Relaxed structures from a DFT study of a Si vacancy near the interface of Si3N4 on Si(001)

They can include metastable forms and reference structures, such as a clean host or a free molecule. Learned potentials proposed many of the starting structures, and made any amorphous part.

A periodic cell (H36N144Si325, charge +2), relaxed in HSE06:
505
Lattice="11.5491 11.5491 0 -11.5491 11.5491 0 0.5542 0.4135 28.1478" pbc="T T T"
H 2.428 7.78 0.007
Si 6.551 8.94 0.013
Si -5.012 8.968 0.01
N -4.661 15.104 0.012
N 6.927 15.099 0.02
N 6.557 10.627 0.097
N -5.033 10.658 0.123
N -0.105 16.566 0.115
N 0.004 4.823 0.208
H 0.099 17.553 0.211
H 0.313 5.785 0.258
N 4.087 15.493 0.463
N -7.458 11.788 0.582
N 4.184 11.791 0.574
Si 9.755 11.961 0.686
N -7.484 15.444 0.669
Si -1.827 12.018 0.785
Si -1.837 19.996 0.918
Si -1.559 4.521 0.965
Si -1.835 8.499 0.957
Si -1.596 16.111 0.975
Si -9.127 11.52 1.095
Si 2.531 15.018 1.136
Si 2.578 11.539 1.238
Si 5.7 15.367 1.195
Si -5.808 15.365 1.259
Si 2.834 19.311 1.333
Si 1.229 2.059 1.429
Si 2.884 7.737 1.423
Si -5.954 11.437 1.407
Si 5.682 11.429 1.388
Si -6.326 7.858 1.552
Si 5.263 7.857 1.593
Si -1.294 2.332 2.034
Si 2.885 3.607 1.993
Si -1.534 13.931 2.204
Si -1.737 6.39 2.342
Si 2.165 17.24 2.339
Si 9.636 10.215 2.425
Si -1.747 17.953 2.367
Si -5.625 5.833 2.492
Si -1.901 10.227 2.485
Si -9.362 9.701 2.566
Si 2.202 9.673 2.61
Si -5.472 13.485 2.574
Si 6.129 13.481 2.55
Si -5.595 17.397 2.562
Si 2.309 5.819 2.687
Si 2.343 13.379 2.713
Si -5.823 9.71 2.924
Si 5.752 9.723 2.94
Si 0.207 6.152 3.731
Si -3.446 13.733 3.73
Si 8.247 13.707 3.696
Si 0.221 17.634 3.683
Si 0.101 21.426 3.693
Si -3.628 6.084 3.756
Si 0.12 9.929 3.768
Si 0.259 13.733 3.778
Si -7.442 13.88 3.801
Si -3.61 17.638 3.8
Si -3.712 9.894 3.95
Si 7.866 9.873 3.945
Si 4.005 17.382 3.875
Si 4.252 13.541 4.039
Si 4.149 5.988 4.101
Si -7.706 9.837 4.199
Si 3.888 9.836 4.241
Si -3.567 4.096 5.072
Si -3.569 15.656 5.125
Si 0.222 15.693 5.113
Si -3.674 7.926 5.226
Si 0.183 8.016 5.213
Si 0.19 11.82 5.201
Si 7.936 11.845 5.21
Si -7.62 11.927 5.235
Si -3.629 11.865 5.222
Si 0.195 19.491 5.174
Si -7.576 7.782 5.295
Si 7.896 7.931 5.258
Si 4.094 15.534 5.286
Si 0.201 4.504 5.393
Si 4.05 7.884 5.448
Si -7.382 15.615 5.369
Si 4.051 11.763 5.503
Si 0.194 22.925 5.472
Si -5.606 11.87 6.545
Si -1.677 15.636 6.524
Si 6.068 15.618 6.538
Si -1.751 4.09 6.573
Si 2.161 4.056 6.596
Si -5.601 7.896 6.579
Si -1.74 7.919 6.575
Si 2.061 7.918 6.649
Si -1.72 11.77 6.606
Si -5.436 15.639 6.622
Si 2.108 15.614 6.554
Si -1.712 19.437 6.573
Si 2.064 19.427 6.613
Si 6.023 7.935 6.683
Si -9.433 11.809 6.697
Si 2.045 11.804 6.687
Si 6.058 11.789 6.692
Si 9.782 11.752 6.662
Si -5.556 5.978 7.934
Si -5.6 9.864 7.881
Si -1.711 13.733 7.927
Si -1.703 2.182 7.97
Si 2.049 2.19 8.027
Si -1.723 6.027 7.976
Si 2.071 6.005 7.989
Si 6.019 5.996 7.994
Si -9.433 9.782 7.986
Si -1.731 9.827 7.97
Si 2.09 9.836 8.002
Si 6.03 9.84 8.028
Si -5.547 13.732 7.98
Si 2.063 13.746 7.991
Si 6.009 13.748 7.979
Si -1.708 17.52 7.951
Si 2.086 17.507 7.96
Si -1.714 21.312 8.007
Si -3.667 5.991 9.323
Si 4.048 5.989 9.301
Si -7.484 9.813 9.305
Si -3.69 9.817 9.295
Si 4.048 9.819 9.322
Si -7.508 13.737 9.305
Si -3.618 13.724 9.32
Si 4.035 13.737 9.293
Si 7.921 13.738 9.339
Si -3.623 17.535 9.344
Si 0.193 17.511 9.339
Si 4.041 17.532 9.277
Si 0.161 2.184 9.393
Si 0.179 5.97 9.359
Si 0.181 9.791 9.367
Si 7.915 9.789 9.402
Si 0.161 13.733 9.356
Si 0.211 21.334 9.364
Si -7.511 11.765 10.602
Si -3.644 11.768 10.611
Si 0.183 11.763 10.642
Si 4.036 11.774 10.607
Si 7.918 11.781 10.642
Si 0.19 0.201 10.653
Si -3.656 4.107 10.728
Si 4.016 4.101 10.692
Si -3.682 7.887 10.714
Si 4.03 7.885 10.709
Si -3.654 15.638 10.723
Si 0.184 15.639 10.748
Si 4.018 15.649 10.68
Si 4.041 19.42 10.69
Si 0.184 4.101 10.767
Si 7.899 7.847 10.772
Si 0.193 7.863 10.76
Si 0.207 19.392 10.752
Si -5.583 11.8 11.93
Si 5.961 11.797 11.939
Si -1.739 11.696 11.974
Si 9.822 11.702 11.994
Si -9.419 11.777 11.969
Si 2.121 11.779 11.966
Si -1.742 4.104 12.102
Si 2.131 4.106 12.11
Si -1.756 7.825 12.094
Si 5.932 7.848 12.114
Si -5.616 7.856 12.1
Si 2.135 7.856 12.131
Si -1.737 15.64 12.096
Si 2.129 15.649 12.095
Si -5.618 15.656 12.052
Si 5.925 15.657 12.05
Si -1.724 19.358 12.121
Si 2.147 19.4 12.119
Si -5.557 9.893 13.278
Si 2.088 9.878 13.339
Si 5.985 9.889 13.287
Si -1.734 13.629 13.274
Si 9.824 13.641 13.279
Si -5.657 13.697 13.323
Si 5.89 13.699 13.323
Si 2.091 21.421 13.33
Si 2.161 2.125 13.361
Si -1.741 9.783 13.361
Si 9.809 9.778 13.368
Si 2.156 13.674 13.358
Si 5.89 5.928 13.572
Si -1.745 5.955 13.589
Si 2.152 5.955 13.612
Si -1.735 17.482 13.599
Si 2.156 17.496 13.599
Si 5.893 17.484 13.561
Si -3.686 13.586 14.536
Si 7.864 13.584 14.528
Si 0.194 2.045 14.599
Si -7.489 10.033 14.57
Si 4.056 10.025 14.584
Si 0.188 13.581 14.596
Si 7.87 9.745 14.685
Si -3.675 9.753 14.681
Si 0.171 9.787 14.719
Si 0.174 21.339 14.712
Si -7.512 13.755 14.799
Si 4.03 13.752 14.796
Si -3.729 5.861 14.921
Si -3.728 17.403 14.928
Si 0.216 5.944 14.985
Si 0.225 17.478 14.983
Si 4.033 5.933 15.126
Si 4.035 17.483 15.113
Si -3.695 11.733 15.925
Si 7.853 11.733 15.918
Si -7.425 8.227 15.964
Si 4.121 8.222 15.988
Si 0.103 11.732 16.022
Si 11.65 11.737 16.012
Si 0.176 3.809 16.1
Si -3.769 7.88 16.146
Si -7.53 11.834 16.124
Si 4.014 11.834 16.13
Si -3.687 15.297 16.091
Si 0.172 15.343 16.099
Si 7.867 15.299 16.076
Si 7.769 7.872 16.154
Si 0.295 19.532 16.233
Si 0.299 7.988 16.253
Si -7.551 15.362 16.582
Si 3.995 15.359 16.576
H -1.922 9.813 17.12
H 9.625 9.809 17.106
Si -1.75 3.156 17.273
Si -1.799 8.323 17.306
Si -1.856 12.231 17.28
Si 9.691 12.233 17.272
Si -1.752 14.701 17.284
Si -1.8 19.867 17.288
Si 2.363 8.675 17.416
Si -5.518 11.703 17.386
Si 6.031 11.705 17.381
Si -9.555 11.79 17.389
Si 1.995 11.781 17.409
Si 2.356 20.227 17.381
Si -5.642 8.531 17.457
Si 5.904 8.528 17.482
Si 6.167 14.765 17.638
Si 1.814 3.315 17.735
Si -5.387 14.764 17.66
Si 1.808 14.849 17.732
N -5.462 10.132 18.166
N 6.091 10.138 18.166
N -9.443 10.242 18.234
N 2.118 10.241 18.267
N 6.278 13.103 18.445
N 1.627 1.643 18.463
N -5.276 13.098 18.456
N 1.631 13.185 18.48
N 2.77 18.972 18.523
N 2.777 7.432 18.571
N -5.903 7.366 18.718
H -5.172 6.667 18.793
N 5.645 7.388 18.769
N -1.744 3.994 18.858
N 1.345 4.524 18.946
H 6.393 6.712 18.875
H 0.046 7.196 18.893
H -4.726 10.095 18.88
H 6.827 10.105 18.88
N -1.746 15.527 18.876
N 6.646 15.883 18.931
N 1.331 16.057 18.936
H 0.036 18.727 18.855
N -4.907 15.87 18.961
Si 4.178 6.823 19.444
N -0.403 9.88 19.432
Si -1.605 11.146 19.395
Si 9.934 11.134 19.381
N 4.014 16.633 19.418
Si 4.174 18.367 19.388
N -0.416 21.418 19.417
N 4.02 5.089 19.455
Si 1.354 18.867 19.509
Si 1.36 7.329 19.556
Si -1.712 8.712 19.615
Si -1.724 20.243 19.596
Si -3.324 4.065 19.654
Si -0.218 4.24 19.745
Si -3.327 15.589 19.674
Si 1.254 10.139 19.8
Si -0.221 15.781 19.761
Si 1.245 21.684 19.765
Si 0.783 1.355 20.026
Si 0.791 12.909 20.048
N -2.779 10.071 20.122
N 8.756 10.052 20.097
N -0.867 12.412 20.215
N 10.675 12.395 20.21
Si -5.139 13.229 20.219
Si 6.409 13.238 20.206
Si -6.182 15.839 20.215
Si 5.368 15.841 20.177
Si 2.472 4.886 20.28
Si 2.47 16.429 20.251
H -1.489 13.188 20.409
H 10.056 13.176 20.399
N 1.632 20.265 20.523
N 0.493 2.911 20.636
N 1.638 8.724 20.573
N -3.727 14.148 20.619
N 7.812 14.176 20.598
N -6.451 14.239 20.709
N 5.097 14.247 20.691
N 0.51 14.465 20.662
N 1.739 6.322 20.832
N -9.951 11.521 20.77
N 1.596 11.528 20.807
N 1.736 17.867 20.79
H -7.529 10.22 20.86
H 3.981 10.221 20.881
N -2.228 7.762 20.987
H -5.393 8.656 21.04
H 6.1 8.663 21.006
N -2.266 19.282 20.956
N -3.157 5.053 21.065
N -3.17 16.572 21.084
N 4.152 7.137 21.228
N 4.153 18.703 21.16
N -0.603 5.055 21.253
N -0.61 16.597 21.269
N -5.561 12.098 21.502
N 5.981 12.105 21.492
Si 2.575 19.25 21.497
H -5.032 5.783 21.582
Si 2.576 7.702 21.555
Si -3.177 9.214 21.6
Si 8.329 9.183 21.558
N 5.781 16.642 21.65
Si -1.949 6.146 21.671
N -4.903 9.218 21.733
N 6.607 9.218 21.691
N -5.781 16.623 21.704
H -5.046 17.315 21.653
Si -1.974 17.675 21.669
N 3.079 4.353 21.832
N 3.09 15.916 21.802
N -7.551 10.371 21.868
N 3.982 10.383 21.888
Si -0.315 3.475 22.019
Si -0.304 15.021 22.046
Si -3.254 15.118 21.998
Si 8.292 15.144 21.971
Si 4.877 13.334 22.142
Si -8.901 11.438 22.193
Si 2.652 11.465 22.229
Si -6.673 13.318 22.154
Si 4.283 17.241 22.195
N -1.782 2.762 22.347
Si 4.27 5.662 22.27
Si -5.843 10.559 22.284
Si 5.694 10.562 22.273
N -8.387 13.088 22.356
N 3.165 13.116 22.356
N -1.768 14.308 22.383
H 0.012 20.211 22.422
H 0.086 8.685 22.496
H 10.909 11.566 22.683
Si 2.489 3.07 22.831
H -0.524 11.569 22.816
Si 2.502 14.649 22.826
N -0.276 19.448 23.022
N -0.22 7.92 23.083
N 2.414 8.035 23.148
N 2.401 19.56 23.09
N 0.802 3.041 23.192
N -2.56 9.533 23.233
N 8.923 9.487 23.194
N 0.82 14.579 23.219
N -2.271 6.415 23.399
N -2.334 17.945 23.393
N -9.51 10.752 23.723
N 10.809 11.478 23.692
N -3.558 15.332 23.713
N 7.989 15.347 23.683
Si -1.721 8.072 23.828
N 2.096 10.824 23.805
N -0.655 11.529 23.824
N 8.188 12.463 23.817
N -6.114 13.553 23.809
N 5.431 13.563 23.803
Si -1.776 19.587 23.786
N -3.325 12.479 23.872
Si -2.44 13.949 23.908
Si 9.079 13.929 23.858
N 4.228 17.482 23.905
Si 1.084 18.916 23.893
N 4.202 5.853 23.999
Si 1.119 7.388 23.986
N -5.502 10.8 24.001
N 6.035 10.79 23.992
Si 9.168 11.031 24.116
N 1.362 17.287 24.09
N 1.368 5.756 24.224
Si -2.314 11.072 24.187
H 4.41 7.879 24.31
Si 2.659 9.233 24.323
H 4.41 19.454 24.262
Si 2.635 20.745 24.273
N 3.057 3.444 24.385
Si -4.965 12.408 24.44
Si 6.565 12.403 24.419
N 3.086 15.06 24.367
Si -3.153 5.316 24.45
H 0.617 16.774 24.55
Si -3.189 16.855 24.483
Si 0.702 22.975 24.636
H 0.6 5.248 24.656
N -7.278 8.819 24.684
N 4.282 8.793 24.733
Si 2.842 16.732 24.737
Si 0.4 2.672 24.791
Si 2.816 5.093 24.833
Si 0.808 11.538 24.773
Si 0.445 14.284 24.844
N -4.497 6.284 24.882
N -1.306 2.462 25.032
Si 5.503 17.178 25.006
N -4.559 17.771 24.956
Si 5.458 5.526 25.119
N -1.264 14.067 25.074
Si -7.107 14.261 25.072
Si 4.471 14.33 25.056
Si -6.003 9.748 25.281
Si 5.544 9.748 25.289
N 1.372 19.924 25.281
N 1.245 1.344 25.356
N 1.408 8.432 25.35
N 1.305 13.028 25.541
N -1.513 19.868 25.513
N -1.45 8.399 25.559
N 8.75 10.775 25.793
N 5.245 15.675 25.776
N 0.387 3.981 25.901
N -2.743 10.836 25.865
N -6.339 15.562 25.882
N 0.412 15.615 25.922
N -2.406 4.887 25.971
N -2.413 16.455 26.005
N 0.205 22.179 26.023
N 0.352 10.719 26.15
Si -1.268 3.67 26.208
N -4.99 12.541 26.187
N 6.575 12.539 26.163
Si -1.235 15.278 26.247
Si 0.05 20.501 26.177
N -4.559 8.828 26.282
N 6.938 8.787 26.298
Si 0.112 9.046 26.262
Si 8.779 9.171 26.314
N -7.675 13.149 26.255
N 3.937 13.271 26.312
Si -4.76 7.058 26.434
Si -2.728 9.225 26.355
Si 6.713 7.011 26.499
N 4.756 10.568 26.533
N 2.834 16.873 26.482
N 2.812 5.069 26.604
N -6.758 10.512 26.576
N 5.211 18.054 26.561
N 5.161 6.379 26.676
Si -9.317 12.986 26.748
H -7.579 10.04 26.925
Si 2.324 13.264 26.941
H 4.007 10.05 26.968
Si -3.559 11.941 27.034
Si 7.997 11.895 26.977
Si -6.518 12.135 27.003
Si 5.05 12.174 26.992
Si 4.464 16.598 27.058
Si 1.414 4.295 27.217
Si 4.428 4.898 27.208
Si 1.443 16.113 27.164
H -1.4 3.227 27.596
Si -2.904 5.096 27.642
H -1.314 14.811 27.634
N -3.72 6.584 27.675
Si -2.937 16.652 27.671
N -3.771 18.127 27.732
Si 0.424 22.491 27.696
N 1.731 2.717 27.835
Si 0.458 11.087 27.821
N -9.474 11.565 27.773
N 9.061 12.815 27.826
N -2.526 12.871 27.916
N 0.03 20.716 27.947
N 8.833 8.991 28.033
N 0.051 9.269 28.029
N 2.05 11.89 28.012
N 2.097 14.731 27.95
H -3.158 7.332 28.067
N -2.72 9.022 28.072
H -3.776 14.548 28.109
H 7.792 14.54 28.089
H -3.172 18.876 28.065
H 3.002 19.897 28.054
